Relaxed point defects in Zr2MnVGe2 (P-4m2)

Each is one defect in a periodic cell, named by the atoms that it adds and removes. Nearby atoms may have rearranged, and its site needn't be the most stable one. Unless it was free, the lattice is the bulk crystal's, which may come from another functional.

One Zr vacancy (Ge32Mn16V16Zr31, net moment 0.1 μB), relaxed in r2SCAN:
95
Lattice="7.5693 7.5693 0 7.5693 -7.5693 0 0 0 -14.3868" pbc="T T T"
Mn 3.786 -3.782 -14.376
Mn 11.352 -3.782 -14.376
V 5.695 -1.892 -14.377
V 9.444 -1.892 -14.377
Mn 3.783 -0.003 -14.376
Mn 7.569 0 -14.378
Mn 11.356 -0.003 -14.376
V 1.903 1.892 -14.382
V 5.669 1.892 -14.379
V 9.47 1.892 -14.379
V 13.236 1.892 -14.382
Mn 7.569 3.785 -14.378
V 5.695 5.676 -14.377
V 9.444 5.676 -14.377
Ge 3.785 -1.892 -12.583
Ge 7.569 -1.906 -12.559
Ge 11.354 -1.892 -12.583
Ge 3.781 1.892 -12.559
Ge 7.569 1.892 -12.581
Ge 11.357 1.892 -12.559
Ge 7.569 5.691 -12.559
Ge 7.569 -5.677 -12.549
Zr 5.669 -3.778 -11.819
Zr 9.47 -3.778 -11.819
Zr 1.9 -0.006 -11.819
Zr 5.678 -0.001 -11.821
Zr 9.46 -0.001 -11.821
Zr 13.238 -0.006 -11.819
Zr 5.678 3.786 -11.821
Zr 9.46 3.786 -11.821
Zr 7.569 -1.877 -9.751
Zr 7.569 1.892 -9.751
Zr 7.569 5.661 -9.751
Zr 3.785 -1.892 -9.736
Zr 11.354 -1.892 -9.736
Zr 3.774 1.892 -9.744
Zr 11.364 1.892 -9.744
Ge 5.73 -3.821 -9.017
Ge 9.409 -3.821 -9.017
Ge 1.839 0.037 -9.017
Ge 5.673 0.002 -8.994
Ge 9.466 0.002 -8.994
Ge 13.299 0.037 -9.017
Ge 5.673 3.783 -8.994
Ge 9.466 3.783 -8.994
V 5.701 -5.677 -7.211
V 9.438 -5.677 -7.211
Mn 3.797 -3.774 -7.205
Mn 7.569 -3.764 -7.197
Mn 11.342 -3.774 -7.205
V 1.899 -1.88 -7.2
V 5.67 -1.905 -7.2
V 9.469 -1.905 -7.2
V 13.239 -1.88 -7.2
Mn 3.773 -0.011 -7.205
Mn 7.569 -0.003 -7.195
Mn 11.366 -0.011 -7.205
V 5.691 1.892 -7.193
V 9.447 1.892 -7.193
Mn 7.569 3.788 -7.195
Mn 7.569 7.549 -7.197
Ge 7.569 -5.677 -5.4
Ge 3.785 -1.892 -5.388
Ge 7.569 -1.88 -5.388
Ge 11.354 -1.892 -5.388
Ge 3.777 1.892 -5.41
Ge 7.569 1.892 -5.381
Ge 11.361 1.892 -5.41
Ge 7.569 5.665 -5.388
Zr 5.682 -3.783 -4.634
Zr 9.456 -3.783 -4.634
Zr 1.887 -0.002 -4.634
Zr 5.672 0.003 -4.629
Zr 9.466 0.003 -4.629
Zr 13.252 -0.002 -4.634
Zr 5.672 3.782 -4.629
Zr 9.466 3.782 -4.629
Zr 7.569 -5.677 -2.565
Zr 3.785 -1.892 -2.558
Zr 7.569 -1.892 -2.559
Zr 11.354 -1.892 -2.558
Zr 3.782 1.892 -2.566
Zr 7.569 1.892 -2.558
Zr 11.356 1.892 -2.566
Zr 7.569 5.677 -2.559
Ge 5.676 -3.785 -1.801
Ge 9.463 -3.785 -1.801
Ge 1.893 0 -1.801
Ge 5.675 0 -1.797
Ge 9.464 0 -1.797
Ge 13.245 0 -1.801
Ge 5.675 3.784 -1.797
Ge 9.464 3.784 -1.797
Mn 7.569 -7.549 0.001
Mn 7.569 -3.805 0.001

One V vacancy (Ge32Mn16V15Zr32, net moment 2.5 μB), relaxed in r2SCAN:
95
Lattice="7.5693 7.5693 0 7.5693 -7.5693 0 0 0 -14.3868" pbc="T T T"
V 9.462 -1.884 -14.385
V 9.462 5.669 -14.385
Ge 7.591 -5.677 -12.63
Ge 3.788 -1.903 -12.575
Ge 7.566 -1.882 -12.575
Ge 11.357 -1.882 -12.575
Ge 3.763 1.892 -12.63
Ge 7.575 1.892 -12.582
Ge 11.348 1.892 -12.582
Ge 7.566 5.666 -12.575
Zr 5.686 -3.798 -11.824
Zr 9.462 -3.789 -11.841
Zr 1.892 0.004 -11.841
Zr 5.668 0.013 -11.824
Zr 9.462 0.002 -11.82
Zr 13.256 0.013 -11.824
Zr 5.668 3.772 -11.824
Zr 9.462 3.783 -11.82
Zr 7.569 -5.677 -9.767
Zr 3.783 -1.891 -9.758
Zr 7.571 -1.894 -9.758
Zr 11.352 -1.894 -9.758
Zr 3.785 1.892 -9.767
Zr 7.568 1.892 -9.756
Zr 11.356 1.892 -9.756
Zr 7.571 5.679 -9.758
Ge 5.678 -3.784 -9
Ge 9.462 -3.787 -9.01
Ge 1.892 0.002 -9.01
Ge 5.676 -0.001 -9
Ge 9.462 -0.001 -8.995
Ge 13.247 -0.001 -9
Ge 5.676 3.786 -9
Ge 9.462 3.786 -8.995
V 5.682 -5.677 -7.193
Mn 3.785 -3.785 -7.193
Mn 7.572 -3.787 -7.193
V 1.892 -1.888 -7.194
V 5.677 -1.892 -7.193
V 9.462 -1.897 -7.194
Mn 0.003 0.003 -7.193
Mn 3.782 0.003 -7.193
Mn 7.569 0 -7.193
Mn 11.354 0 -7.193
V 1.892 1.892 -7.193
V 5.672 1.892 -7.193
V 9.462 1.892 -7.193
Mn 3.782 3.782 -7.193
Mn 7.569 3.785 -7.193
V 5.677 5.677 -7.193
Ge 7.571 -5.677 -5.377
Ge 3.786 -1.892 -5.387
Ge 7.568 -1.893 -5.387
Ge 11.355 -1.893 -5.387
Ge 3.783 1.892 -5.377
Ge 7.568 1.892 -5.391
Ge 11.355 1.892 -5.391
Ge 7.568 5.678 -5.387
Zr 5.679 -3.787 -4.629
Zr 9.462 -3.784 -4.619
Zr 1.892 0 -4.619
Zr 5.675 0.002 -4.629
Zr 9.462 -0.002 -4.631
Zr 13.248 0.002 -4.629
Zr 5.675 3.783 -4.629
Zr 9.462 3.786 -4.631
Zr 3.772 -1.883 -2.563
Zr 7.582 -1.902 -2.563
Zr 11.341 -1.902 -2.563
Zr 7.571 1.892 -2.567
Zr 11.352 1.892 -2.567
Zr 7.582 5.686 -2.563
Zr 7.573 -5.677 -2.545
Zr 3.781 1.892 -2.545
Ge 5.666 -3.781 -1.811
Ge 9.462 -3.806 -1.757
Ge 1.892 0.022 -1.757
Ge 5.688 -0.003 -1.811
Ge 9.462 0.006 -1.804
Ge 13.236 -0.003 -1.811
Ge 5.688 3.788 -1.811
Ge 9.462 3.779 -1.804
Mn 3.788 -3.781 0
Mn 7.558 -3.773 0
V 5.677 -1.892 0
Mn 3.796 -0.011 0
Mn 7.566 -0.004 0
Mn 11.358 -0.004 0
V 5.685 1.892 -0.002
V 9.462 1.892 0
V 13.238 1.892 -0.002
Mn 3.796 3.796 0
Mn 7.566 3.788 0
V 5.677 5.677 0
Mn 7.558 7.558 0

One Mn vacancy (Ge32Mn15V16Zr32, net moment 4.8 μB), relaxed in r2SCAN:
95
Lattice="7.5693 7.5693 0 7.5693 -7.5693 0 0 0 -14.3868" pbc="T T T"
Mn 7.569 -3.802 -14.37
Mn 7.569 3.802 -14.37
Ge 7.569 -5.685 -12.564
Ge 3.78 -1.892 -12.604
Ge 7.569 -1.891 -12.572
Ge 11.358 -1.892 -12.604
Ge 3.78 1.892 -12.604
Ge 7.569 1.891 -12.572
Ge 11.358 1.892 -12.604
Ge 7.569 5.685 -12.564
Zr 5.677 -3.78 -11.826
Zr 9.462 -3.78 -11.826
Zr 1.893 0 -11.813
Zr 5.668 0 -11.823
Zr 9.471 0 -11.823
Zr 13.246 0 -11.813
Zr 5.677 3.78 -11.826
Zr 9.462 3.78 -11.826
Zr 7.569 -5.673 -9.751
Zr 3.782 -1.891 -9.765
Zr 7.569 -1.886 -9.753
Zr 11.357 -1.891 -9.765
Zr 3.782 1.891 -9.765
Zr 7.569 1.886 -9.753
Zr 11.357 1.891 -9.765
Zr 7.569 5.673 -9.751
Ge 5.675 -3.782 -9.004
Ge 9.463 -3.782 -9.004
Ge 1.89 0 -8.994
Ge 5.675 0 -8.995
Ge 9.464 0 -8.995
Ge 13.248 0 -8.994
Ge 5.675 3.782 -9.004
Ge 9.463 3.782 -9.004
V 5.671 -5.671 -7.193
Mn 3.785 -3.785 -7.193
Mn 7.569 -3.784 -7.197
V 1.899 -1.899 -7.193
V 5.673 -1.896 -7.193
V 9.466 -1.896 -7.193
Mn 0 0 -7.193
Mn 3.786 0 -7.19
Mn 7.569 0 -7.193
Mn 11.353 0 -7.19
V 1.899 1.899 -7.193
V 5.673 1.896 -7.193
V 9.466 1.896 -7.193
Mn 3.785 3.785 -7.193
Mn 7.569 3.784 -7.197
V 5.671 5.671 -7.193
Ge 7.569 -5.679 -5.392
Ge 3.787 -1.894 -5.383
Ge 7.569 -1.895 -5.392
Ge 11.351 -1.894 -5.383
Ge 3.787 1.894 -5.383
Ge 7.569 1.895 -5.392
Ge 11.351 1.894 -5.383
Ge 7.569 5.679 -5.392
Zr 5.679 -3.787 -4.622
Zr 9.46 -3.787 -4.622
Zr 1.896 0 -4.636
Zr 5.683 0 -4.634
Zr 9.456 0 -4.634
Zr 13.243 0 -4.636
Zr 5.679 3.787 -4.622
Zr 9.46 3.787 -4.622
Zr 7.569 -5.677 -2.574
Zr 3.79 -1.893 -2.561
Zr 7.569 -1.901 -2.564
Zr 11.349 -1.893 -2.561
Zr 3.79 1.893 -2.561
Zr 7.569 1.901 -2.564
Zr 11.349 1.893 -2.561
Zr 7.569 5.677 -2.574
Ge 5.678 -3.789 -1.783
Ge 9.461 -3.789 -1.783
Ge 1.885 0 -1.823
Ge 5.679 0 -1.815
Ge 9.46 0 -1.815
Ge 13.254 0 -1.823
Ge 5.678 3.789 -1.783
Ge 9.461 3.789 -1.783
V 5.731 -5.731 0
Mn 3.785 -3.785 0
V 5.699 -1.87 0
V 9.44 -1.87 0
V 1.839 -1.839 0
Mn 3.767 0 -0.017
Mn 7.569 0 0
Mn 11.372 0 -0.017
V 1.839 1.839 0
V 5.699 1.87 0
V 9.44 1.87 0
Mn 3.785 3.785 0
V 5.731 5.731 0

One Ge vacancy (Ge31Mn16V16Zr32), relaxed in r2SCAN:
95
Lattice="7.5693 7.5693 0 7.5693 -7.5693 0 0 0 -14.3868" pbc="T T T"
V 5.9 -5.677 -14.271
V 9.238 -5.677 -14.271
Ge 3.785 -1.892 -12.575
Ge 7.569 -1.893 -12.578
Ge 11.354 -1.892 -12.575
Ge 3.745 1.892 -12.615
Ge 7.569 1.892 -12.58
Ge 11.394 1.892 -12.615
Ge 7.569 5.678 -12.578
Zr 5.69 -3.778 -11.846
Zr 9.448 -3.778 -11.846
Zr 1.879 -0.006 -11.846
Zr 5.665 0.011 -11.836
Zr 9.474 0.011 -11.836
Zr 13.26 -0.006 -11.846
Zr 5.665 3.774 -11.836
Zr 9.474 3.774 -11.836
Zr 7.569 -5.677 -9.791
Zr 3.785 -1.892 -9.763
Zr 7.569 -1.894 -9.767
Zr 11.354 -1.892 -9.763
Zr 3.772 1.892 -9.773
Zr 7.569 1.892 -9.76
Zr 11.366 1.892 -9.773
Zr 7.569 5.679 -9.767
Ge 5.68 -3.79 -9.012
Ge 9.458 -3.79 -9.012
Ge 1.889 0.005 -9.012
Ge 5.675 0.001 -9.007
Ge 9.464 0.001 -9.007
Ge 13.25 0.005 -9.012
Ge 5.675 3.783 -9.007
Ge 9.464 3.783 -9.007
Mn 7.569 -7.557 -7.208
Mn 3.787 -3.784 -7.201
Mn 7.569 -3.797 -7.208
Mn 11.351 -3.784 -7.201
V 1.889 -1.886 -7.204
V 5.68 -1.899 -7.204
V 9.458 -1.899 -7.204
V 13.25 -1.886 -7.204
Mn 3.782 -0.001 -7.201
Mn 7.569 0.002 -7.204
Mn 11.357 -0.001 -7.201
V 1.906 1.892 -7.198
V 5.667 1.892 -7.2
V 9.471 1.892 -7.2
V 13.233 1.892 -7.198
Mn 7.569 3.783 -7.204
Ge 7.569 -5.677 -5.391
Ge 3.785 -1.892 -5.397
Ge 7.569 -1.896 -5.401
Ge 11.354 -1.892 -5.397
Ge 3.787 1.892 -5.383
Ge 7.569 1.892 -5.402
Ge 11.351 1.892 -5.383
Ge 7.569 5.681 -5.401
Zr 5.678 -3.787 -4.632
Zr 9.46 -3.787 -4.632
Zr 1.891 0.002 -4.632
Zr 5.678 -0.001 -4.638
Zr 9.461 -0.001 -4.638
Zr 13.248 0.002 -4.632
Zr 5.678 3.786 -4.638
Zr 9.461 3.786 -4.638
Zr 3.785 -1.892 -2.564
Zr 7.569 -1.881 -2.579
Zr 11.354 -1.892 -2.564
Zr 7.569 1.892 -2.575
Zr 7.569 5.666 -2.579
Zr 7.569 -5.677 -2.546
Zr 3.766 1.892 -2.549
Zr 11.373 1.892 -2.549
Ge 5.683 -3.782 -1.793
Ge 9.456 -3.782 -1.793
Ge 1.886 -0.003 -1.793
Ge 5.673 0.007 -1.814
Ge 9.466 0.007 -1.814
Ge 13.252 -0.003 -1.793
Ge 5.673 3.777 -1.814
Ge 9.466 3.777 -1.814
Mn 3.801 -3.8 -0.005
Mn 7.569 -3.714 -0.011
V 5.668 -1.865 -0.003
V 9.47 -1.865 -0.003
Mn 3.768 0.015 -0.005
Mn 7.569 -0.016 -0.009
Mn 11.37 0.015 -0.005
V 5.704 1.892 -0.005
V 9.435 1.892 -0.005
Mn 3.768 3.77 -0.005
Mn 7.569 3.801 -0.009
V 5.668 5.65 -0.003
V 9.47 5.65 -0.003
Mn 7.569 7.499 -0.011
